Relaxed structures from a DFT study of an adlayer of atomic Cl on Rh(111)

They can include metastable forms and reference structures, such as a clean host or a free molecule. Learned potentials proposed many of the starting structures, and made any amorphous part.

A slab (Cl11Rh64), relaxed in rev-vdW-DF2 with the first 32 atoms held:
75
Lattice="10.7803 0 0 -5.3901 9.336 0 0 0 22.5" pbc="T T F"
Rh 0 1.556 6
Rh 2.695 1.556 6
Rh 5.39 1.556 6
Rh 8.085 1.556 6
Rh -1.347 3.89 6
Rh 1.347 3.89 6
Rh 4.043 3.89 6
Rh 6.738 3.89 6
Rh -2.695 6.224 6
Rh 0 6.224 6
Rh 2.695 6.224 6
Rh 5.39 6.224 6
Rh -4.043 8.558 6
Rh -1.348 8.558 6
Rh 1.348 8.558 6
Rh 4.043 8.558 6
Rh 1.347 0.778 8.2
Rh 4.043 0.778 8.2
Rh 6.738 0.778 8.2
Rh 9.433 0.778 8.2
Rh 0 3.112 8.2
Rh 2.695 3.112 8.2
Rh 5.39 3.112 8.2
Rh 8.085 3.112 8.2
Rh -1.347 5.446 8.2
Rh 1.347 5.446 8.2
Rh 4.043 5.446 8.2
Rh 6.738 5.446 8.2
Rh -2.695 7.78 8.2
Rh 0 7.78 8.2
Rh 2.695 7.78 8.2
Rh 5.39 7.78 8.2
Rh 2.693 0.001 10.383
Rh 5.392 0.006 10.365
Rh 8.082 0.002 10.411
Rh 10.773 0.006 10.365
Rh 1.339 2.337 10.365
Rh 4.046 2.34 10.362
Rh 6.741 2.34 10.387
Rh 9.421 2.341 10.384
Rh -0.003 4.669 10.411
Rh 2.692 4.666 10.382
Rh 5.387 4.67 10.412
Rh 8.082 4.662 10.387
Rh -1.352 6.997 10.365
Rh 1.34 7.006 10.378
Rh 4.043 7.006 10.382
Rh 6.734 6.996 10.362
Rh 2.692 1.506 12.513
Rh -4.001 8.586 12.513
Rh -1.396 8.586 12.503
Rh 0.015 1.548 12.599
Rh 5.374 1.548 12.601
Rh 8.082 1.532 12.571
Rh -1.328 3.905 12.571
Rh 1.333 3.885 12.553
Rh 4.046 3.882 12.562
Rh 6.705 3.909 12.566
Rh -2.696 6.242 12.601
Rh -0.013 6.222 12.563
Rh 2.696 6.223 12.603
Rh 5.399 6.225 12.562
Rh 1.343 8.57 12.563
Rh 4.039 8.573 12.553
Cl 2.691 2.909 14.372
Cl 8.082 3.114 14.396
Cl -0.176 7.882 14.364
Cl 5.564 7.885 14.372
Cl 0.027 4.684 14.475
Cl 5.361 4.685 14.478
Cl 2.695 9.305 14.475
Cl 0.029 1.54 14.907
Cl 5.349 1.535 14.907
Cl 2.692 6.226 14.902
Cl -2.697 6.27 14.907

A slab (Cl11Rh64), relaxed in rev-vdW-DF2 with the first 32 atoms held:
75
Lattice="10.7803 0 0 -5.3901 9.336 0 0 0 22.5" pbc="T T F"
Rh 0 1.556 6
Rh 2.695 1.556 6
Rh 5.39 1.556 6
Rh 8.085 1.556 6
Rh -1.347 3.89 6
Rh 1.347 3.89 6
Rh 4.043 3.89 6
Rh 6.738 3.89 6
Rh -2.695 6.224 6
Rh 0 6.224 6
Rh 2.695 6.224 6
Rh 5.39 6.224 6
Rh -4.043 8.558 6
Rh -1.348 8.558 6
Rh 1.348 8.558 6
Rh 4.043 8.558 6
Rh 1.347 0.778 8.2
Rh 4.043 0.778 8.2
Rh 6.738 0.778 8.2
Rh 9.433 0.778 8.2
Rh 0 3.112 8.2
Rh 2.695 3.112 8.2
Rh 5.39 3.112 8.2
Rh 8.085 3.112 8.2
Rh -1.347 5.446 8.2
Rh 1.347 5.446 8.2
Rh 4.043 5.446 8.2
Rh 6.738 5.446 8.2
Rh -2.695 7.78 8.2
Rh 0 7.78 8.2
Rh 2.695 7.78 8.2
Rh 5.39 7.78 8.2
Rh 2.693 0.001 10.408
Rh 8.082 0.002 10.41
Rh 1.343 2.334 10.368
Rh 4.04 2.335 10.364
Rh 6.739 2.338 10.383
Rh 9.426 2.339 10.377
Rh -0.003 4.67 10.406
Rh 2.692 4.671 10.368
Rh 5.388 4.67 10.408
Rh 8.083 4.657 10.363
Rh -1.34 7.009 10.363
Rh 1.34 7.006 10.377
Rh 4.043 7.004 10.38
Rh 6.725 7.009 10.357
Rh -0.003 9.333 10.383
Rh 5.388 9.335 10.38
Rh 2.692 1.549 12.534
Rh 1.334 3.898 12.523
Rh 4.047 3.896 12.533
Rh -2.698 6.225 12.479
Rh 4.021 8.571 12.541
Rh 8.086 1.539 12.552
Rh 0.003 1.558 12.608
Rh 5.389 1.557 12.598
Rh -1.326 3.912 12.57
Rh 6.704 3.914 12.573
Rh -0.008 6.195 12.57
Rh 2.695 6.22 12.608
Rh 5.394 6.197 12.566
Rh -4.018 8.568 12.566
Rh -1.385 8.575 12.572
Rh 1.363 8.566 12.552
Cl 2.691 3.116 14.366
Cl 8.083 3.139 14.404
Cl -0.027 7.767 14.404
Cl 5.417 7.765 14.405
Cl -0.114 4.733 14.541
Cl 5.502 4.729 14.543
Cl -2.693 9.213 14.542
Cl 2.696 9.335 14.473
Cl 0.008 1.564 14.907
Cl 5.379 1.562 14.899
Cl 2.692 6.214 14.907

A slab (Cl12Rh64), relaxed in rev-vdW-DF2 with the first 32 atoms held:
76
Lattice="10.7803 0 0 -5.3901 9.336 0 0 0 22.5" pbc="T T F"
Rh 0 1.556 6
Rh 2.695 1.556 6
Rh 5.39 1.556 6
Rh 8.085 1.556 6
Rh -1.347 3.89 6
Rh 1.347 3.89 6
Rh 4.043 3.89 6
Rh 6.738 3.89 6
Rh -2.695 6.224 6
Rh 0 6.224 6
Rh 2.695 6.224 6
Rh 5.39 6.224 6
Rh -4.043 8.558 6
Rh -1.348 8.558 6
Rh 1.348 8.558 6
Rh 4.043 8.558 6
Rh 1.347 0.778 8.2
Rh 4.043 0.778 8.2
Rh 6.738 0.778 8.2
Rh 9.433 0.778 8.2
Rh 0 3.112 8.2
Rh 2.695 3.112 8.2
Rh 5.39 3.112 8.2
Rh 8.085 3.112 8.2
Rh -1.347 5.446 8.2
Rh 1.347 5.446 8.2
Rh 4.043 5.446 8.2
Rh 6.738 5.446 8.2
Rh -2.695 7.78 8.2
Rh 0 7.78 8.2
Rh 2.695 7.78 8.2
Rh 5.39 7.78 8.2
Rh 0 0.004 10.376
Rh 2.689 0.004 10.372
Rh 5.39 0.004 10.376
Rh 8.079 0.004 10.372
Rh 1.345 2.333 10.376
Rh 4.039 2.336 10.406
Rh 6.735 2.332 10.376
Rh 9.43 2.336 10.406
Rh -2.695 4.672 10.376
Rh -0.007 4.672 10.372
Rh 2.695 4.672 10.376
Rh 5.383 4.672 10.372
Rh -1.35 7 10.376
Rh 1.344 7.004 10.406
Rh 4.04 7 10.376
Rh 6.734 7.004 10.406
Rh -0.025 1.571 12.544
Rh 5.365 1.571 12.545
Rh -2.72 6.239 12.545
Rh 2.671 6.238 12.545
Rh 2.711 1.567 12.553
Rh 8.101 1.567 12.554
Rh -1.349 3.871 12.554
Rh 1.348 3.89 12.599
Rh 4.042 3.871 12.554
Rh 6.738 3.89 12.599
Rh 0.015 6.235 12.554
Rh 5.406 6.235 12.554
Rh -4.044 8.54 12.552
Rh 1.346 8.54 12.554
Rh -1.347 8.558 12.599
Rh 4.043 8.558 12.599
Cl 1.347 0.779 14.385
Cl 6.737 0.779 14.385
Cl -1.348 5.447 14.385
Cl 4.042 5.446 14.385
Cl -1.347 2.334 14.483
Cl 4.043 2.334 14.483
Cl -4.043 7.002 14.483
Cl 1.348 7.002 14.483
Cl 1.347 3.891 14.902
Cl 6.739 3.89 14.902
Cl -1.347 8.559 14.902
Cl 4.04 8.559 14.902

A slab (Cl12Rh64), relaxed in rev-vdW-DF2 with the first 32 atoms held:
76
Lattice="10.7803 0 0 -5.3901 9.336 0 0 0 22.5" pbc="T T F"
Rh 0 1.556 6
Rh 2.695 1.556 6
Rh 5.39 1.556 6
Rh 8.085 1.556 6
Rh -1.347 3.89 6
Rh 1.347 3.89 6
Rh 4.043 3.89 6
Rh 6.738 3.89 6
Rh -2.695 6.224 6
Rh 0 6.224 6
Rh 2.695 6.224 6
Rh 5.39 6.224 6
Rh -4.043 8.558 6
Rh -1.348 8.558 6
Rh 1.348 8.558 6
Rh 4.043 8.558 6
Rh 1.347 0.778 8.2
Rh 4.043 0.778 8.2
Rh 6.738 0.778 8.2
Rh 9.433 0.778 8.2
Rh 0 3.112 8.2
Rh 2.695 3.112 8.2
Rh 5.39 3.112 8.2
Rh 8.085 3.112 8.2
Rh -1.347 5.446 8.2
Rh 1.347 5.446 8.2
Rh 4.043 5.446 8.2
Rh 6.738 5.446 8.2
Rh -2.695 7.78 8.2
Rh 0 7.78 8.2
Rh 2.695 7.78 8.2
Rh 5.39 7.78 8.2
Rh -1.351 2.338 10.339
Rh 4.04 7.002 10.344
Rh 0.014 0.011 10.368
Rh 2.704 0.004 10.42
Rh 5.375 0.004 10.421
Rh 8.065 0.013 10.369
Rh 1.355 2.335 10.355
Rh 4.04 2.328 10.393
Rh 6.722 2.334 10.356
Rh -2.684 4.674 10.389
Rh -0.021 4.673 10.39
Rh 2.679 4.672 10.373
Rh 5.4 4.672 10.368
Rh -4.026 7.016 10.404
Rh -1.35 7.015 10.426
Rh 1.327 7.016 10.403
Rh -0.002 1.521 12.5
Rh 8.077 1.524 12.498
Rh 1.363 3.888 12.498
Rh 6.711 3.893 12.497
Rh 4.039 8.607 12.457
Rh 2.703 1.562 12.615
Rh 5.378 1.562 12.62
Rh -1.355 3.893 12.586
Rh 4.036 3.903 12.575
Rh -2.698 6.22 12.629
Rh 0.007 6.22 12.621
Rh 2.699 6.248 12.576
Rh 5.387 6.252 12.58
Rh -4.065 8.584 12.602
Rh 1.363 8.58 12.607
Rh -1.35 8.55 12.662
Cl 0.052 2.891 14.386
Cl 8.03 2.876 14.396
Cl 2.578 4.661 14.446
Cl 5.513 4.669 14.447
Cl 4.035 7.326 14.386
Cl 2.629 1.778 14.888
Cl 5.44 1.786 14.893
Cl -2.829 6.029 14.898
Cl 0.127 6.029 14.889
Cl -1.355 8.541 14.895
Cl -4.423 8.792 14.853
Cl 1.711 8.792 14.857

A slab (Cl13Rh64), relaxed in rev-vdW-DF2 with the first 32 atoms held:
77
Lattice="10.7803 0 0 -5.3901 9.336 0 0 0 22.5" pbc="T T F"
Rh 0 1.556 6
Rh 2.695 1.556 6
Rh 5.39 1.556 6
Rh 8.085 1.556 6
Rh -1.347 3.89 6
Rh 1.347 3.89 6
Rh 4.043 3.89 6
Rh 6.738 3.89 6
Rh -2.695 6.224 6
Rh 0 6.224 6
Rh 2.695 6.224 6
Rh 5.39 6.224 6
Rh -4.043 8.558 6
Rh -1.348 8.558 6
Rh 1.348 8.558 6
Rh 4.043 8.558 6
Rh 1.347 0.778 8.2
Rh 4.043 0.778 8.2
Rh 6.738 0.778 8.2
Rh 9.433 0.778 8.2
Rh 0 3.112 8.2
Rh 2.695 3.112 8.2
Rh 5.39 3.112 8.2
Rh 8.085 3.112 8.2
Rh -1.347 5.446 8.2
Rh 1.347 5.446 8.2
Rh 4.043 5.446 8.2
Rh 6.738 5.446 8.2
Rh -2.695 7.78 8.2
Rh 0 7.78 8.2
Rh 2.695 7.78 8.2
Rh 5.39 7.78 8.2
Rh 0 0 10.362
Rh 2.72 0.003 10.373
Rh 5.388 0.002 10.408
Rh 8.058 -0.001 10.373
Rh 4.052 2.341 10.42
Rh 6.726 2.341 10.421
Rh -1.361 2.358 10.373
Rh 1.361 2.359 10.372
Rh -0.002 4.687 10.371
Rh 2.695 4.668 10.411
Rh 5.389 4.656 10.42
Rh 8.083 4.669 10.408
Rh -1.339 6.997 10.367
Rh 1.33 6.995 10.371
Rh 4.028 6.978 10.372
Rh 6.747 6.978 10.373
Rh 0 1.52 12.485
Rh -1.385 3.848 12.544
Rh -4.075 8.577 12.476
Rh 1.365 8.612 12.544
Rh 4.073 8.576 12.485
Rh 2.694 1.556 12.61
Rh 8.085 1.556 12.608
Rh 1.379 3.851 12.554
Rh 4.053 3.884 12.65
Rh -2.753 6.213 12.552
Rh -0.005 6.227 12.62
Rh 2.745 6.216 12.554
Rh 5.39 6.225 12.61
Rh -1.368 8.614 12.552
Rh 5.389 1.573 12.654
Rh 6.722 3.883 12.654
Cl 10.778 0.002 14.408
Cl -0.002 2.917 14.398
Cl -2.855 7.873 14.393
Cl 2.864 7.879 14.398
Cl -1.52 5.336 14.455
Cl 1.542 5.334 14.474
Cl 0.009 7.985 14.454
Cl 2.494 1.443 14.904
Cl 5.378 1.422 14.912
Cl 8.265 1.451 14.899
Cl 3.936 3.952 14.907
Cl 6.848 3.966 14.912
Cl 5.388 6.455 14.904

A slab (Cl13Rh64), relaxed in rev-vdW-DF2 with the first 32 atoms held:
77
Lattice="10.7803 0 0 -5.3901 9.336 0 0 0 22.5" pbc="T T F"
Rh 0 1.556 6
Rh 2.695 1.556 6
Rh 5.39 1.556 6
Rh 8.085 1.556 6
Rh -1.347 3.89 6
Rh 1.347 3.89 6
Rh 4.043 3.89 6
Rh 6.738 3.89 6
Rh -2.695 6.224 6
Rh 0 6.224 6
Rh 2.695 6.224 6
Rh 5.39 6.224 6
Rh -4.043 8.558 6
Rh -1.348 8.558 6
Rh 1.348 8.558 6
Rh 4.043 8.558 6
Rh 1.347 0.778 8.2
Rh 4.043 0.778 8.2
Rh 6.738 0.778 8.2
Rh 9.433 0.778 8.2
Rh 0 3.112 8.2
Rh 2.695 3.112 8.2
Rh 5.39 3.112 8.2
Rh 8.085 3.112 8.2
Rh -1.347 5.446 8.2
Rh 1.347 5.446 8.2
Rh 4.043 5.446 8.2
Rh 6.738 5.446 8.2
Rh -2.695 7.78 8.2
Rh 0 7.78 8.2
Rh 2.695 7.78 8.2
Rh 5.39 7.78 8.2
Rh 1.344 7.003 10.348
Rh 2.711 0.016 10.355
Rh 5.39 0.013 10.379
Rh 8.065 0.002 10.392
Rh 1.361 2.34 10.362
Rh 9.415 2.321 10.401
Rh 4.016 2.355 10.41
Rh 6.723 2.356 10.401
Rh -0.016 4.666 10.377
Rh 2.703 4.684 10.373
Rh 5.387 4.675 10.434
Rh 8.08 4.652 10.418
Rh -4.021 6.975 10.38
Rh -1.34 6.991 10.381
Rh 4.045 7.006 10.404
Rh 5.389 9.32 10.358
Rh 0.12 1.556 12.503
Rh 5.34 1.588 12.537
Rh 1.365 3.804 12.487
Rh -0.029 6.179 12.549
Rh 2.716 6.211 12.546
Rh -4.005 8.568 12.457
Rh -1.409 8.633 12.488
Rh 7.999 1.558 12.605
Rh -1.343 3.818 12.597
Rh 4.009 3.922 12.626
Rh -2.659 6.192 12.6
Rh 5.442 6.287 12.607
Rh 1.327 8.591 12.553
Rh 4.125 8.641 12.573
Rh 6.719 3.906 12.657
Rh 2.678 1.709 13.574
Cl 1.201 5.196 14.343
Cl 2.855 7.722 14.383
Cl -0.065 7.957 14.39
Cl 10.383 0.533 14.494
Cl -2.998 8.941 14.535
Cl 4.714 1.566 14.767
Cl -1.152 3.595 14.843
Cl 7.608 1.234 14.873
Cl 6.673 3.926 14.89
Cl 3.85 4.382 14.864
Cl -2.37 6.253 14.876
Cl 5.53 6.742 14.859
Cl 1.693 2.354 15.599

A slab (Cl13Rh64), relaxed in rev-vdW-DF2 with the first 32 atoms held:
77
Lattice="10.7803 0 0 -5.3901 9.336 0 0 0 22.5" pbc="T T F"
Rh 0 1.556 6
Rh 2.695 1.556 6
Rh 5.39 1.556 6
Rh 8.085 1.556 6
Rh -1.347 3.89 6
Rh 1.347 3.89 6
Rh 4.043 3.89 6
Rh 6.738 3.89 6
Rh -2.695 6.224 6
Rh 0 6.224 6
Rh 2.695 6.224 6
Rh 5.39 6.224 6
Rh -4.043 8.558 6
Rh -1.348 8.558 6
Rh 1.348 8.558 6
Rh 4.043 8.558 6
Rh 1.347 0.778 8.2
Rh 4.043 0.778 8.2
Rh 6.738 0.778 8.2
Rh 9.433 0.778 8.2
Rh 0 3.112 8.2
Rh 2.695 3.112 8.2
Rh 5.39 3.112 8.2
Rh 8.085 3.112 8.2
Rh -1.347 5.446 8.2
Rh 1.347 5.446 8.2
Rh 4.043 5.446 8.2
Rh 6.738 5.446 8.2
Rh -2.695 7.78 8.2
Rh 0 7.78 8.2
Rh 2.695 7.78 8.2
Rh 5.39 7.78 8.2
Rh 5.37 0.006 10.366
Rh 8.066 0.006 10.368
Rh 1.375 2.327 10.393
Rh 6.75 2.349 10.368
Rh 9.439 2.316 10.369
Rh 4.041 2.361 10.383
Rh -2.682 4.681 10.365
Rh 0.02 4.654 10.385
Rh 2.691 4.67 10.412
Rh 5.381 4.699 10.391
Rh -4.049 7.02 10.39
Rh -1.364 6.991 10.389
Rh 1.323 6.982 10.393
Rh 4.017 6.991 10.38
Rh -2.684 9.33 10.391
Rh 5.391 9.321 10.368
Rh -0.01 1.55 12.498
Rh 5.41 1.605 12.499
Rh -1.322 3.85 12.496
Rh 6.75 3.885 12.493
Rh 1.344 8.576 12.492
Rh 3.994 8.556 12.501
Rh 2.791 1.57 12.587
Rh 1.378 3.849 12.627
Rh 4.066 3.935 12.629
Rh -0.036 6.135 12.594
Rh -2.735 6.158 12.574
Rh 2.642 6.225 12.627
Rh 5.324 6.293 12.584
Rh -4.091 8.626 12.579
Rh -1.273 8.559 12.573
Rh 8.082 1.562 13.078
Cl -2.694 7.785 14.345
Cl 0.54 0.53 14.519
Cl 7.353 4.895 14.507
Cl 0.168 8.61 14.506
Cl 6.347 2.068 14.635
Cl -1.397 2.822 14.643
Cl 3.116 9.141 14.636
Cl 3.271 1.345 14.846
Cl -0.483 5.831 14.849
Cl 5.275 6.854 14.834
Cl 1.336 3.626 14.877
Cl 4.279 4.024 14.882
Cl 2.461 6.371 14.878

A slab (Cl13Rh64), relaxed in rev-vdW-DF2 with the first 32 atoms held:
77
Lattice="10.7803 0 0 -5.3901 9.336 0 0 0 22.5" pbc="T T F"
Rh 0 1.556 6
Rh 2.695 1.556 6
Rh 5.39 1.556 6
Rh 8.085 1.556 6
Rh -1.347 3.89 6
Rh 1.347 3.89 6
Rh 4.043 3.89 6
Rh 6.738 3.89 6
Rh -2.695 6.224 6
Rh 0 6.224 6
Rh 2.695 6.224 6
Rh 5.39 6.224 6
Rh -4.043 8.558 6
Rh -1.348 8.558 6
Rh 1.348 8.558 6
Rh 4.043 8.558 6
Rh 1.347 0.778 8.2
Rh 4.043 0.778 8.2
Rh 6.738 0.778 8.2
Rh 9.433 0.778 8.2
Rh 0 3.112 8.2
Rh 2.695 3.112 8.2
Rh 5.39 3.112 8.2
Rh 8.085 3.112 8.2
Rh -1.347 5.446 8.2
Rh 1.347 5.446 8.2
Rh 4.043 5.446 8.2
Rh 6.738 5.446 8.2
Rh -2.695 7.78 8.2
Rh 0 7.78 8.2
Rh 2.695 7.78 8.2
Rh 5.39 7.78 8.2
Rh 10.777 0.002 10.343
Rh -1.334 2.34 10.376
Rh 1.328 2.339 10.379
Rh 4.029 2.327 10.36
Rh 6.748 2.328 10.36
Rh -2.676 4.68 10.397
Rh -0.003 4.679 10.422
Rh 2.675 4.68 10.399
Rh 5.39 4.683 10.36
Rh -4.034 7.016 10.377
Rh -1.341 6.999 10.422
Rh 1.336 6.999 10.422
Rh 4.029 7.017 10.379
Rh -2.703 9.321 10.377
Rh -0.001 9.314 10.397
Rh 2.697 9.321 10.377
Rh 2.728 1.575 12.479
Rh 8.047 1.579 12.479
Rh 5.388 6.187 12.48
Rh -0.004 1.6 12.555
Rh 5.388 1.552 12.558
Rh -1.352 3.898 12.63
Rh 1.35 3.897 12.62
Rh 4.042 3.89 12.563
Rh 6.739 3.896 12.557
Rh -2.694 6.221 12.62
Rh 2.69 6.217 12.621
Rh -4.011 8.541 12.556
Rh 4.001 8.54 12.555
Rh -1.342 8.559 12.622
Rh 1.339 8.558 12.63
Rh -0.003 6.225 12.669
Cl 1.438 0.83 14.369
Cl 9.347 0.829 14.368
Cl 3.943 2.283 14.449
Cl 6.831 2.283 14.446
Cl 5.389 7.676 14.368
Cl 5.386 4.783 14.454
Cl -1.469 3.689 14.904
Cl 1.444 3.69 14.893
Cl -2.927 6.232 14.893
Cl -0.006 6.228 14.905
Cl 2.915 6.237 14.892
Cl -1.467 8.76 14.895
Cl 1.463 8.764 14.903
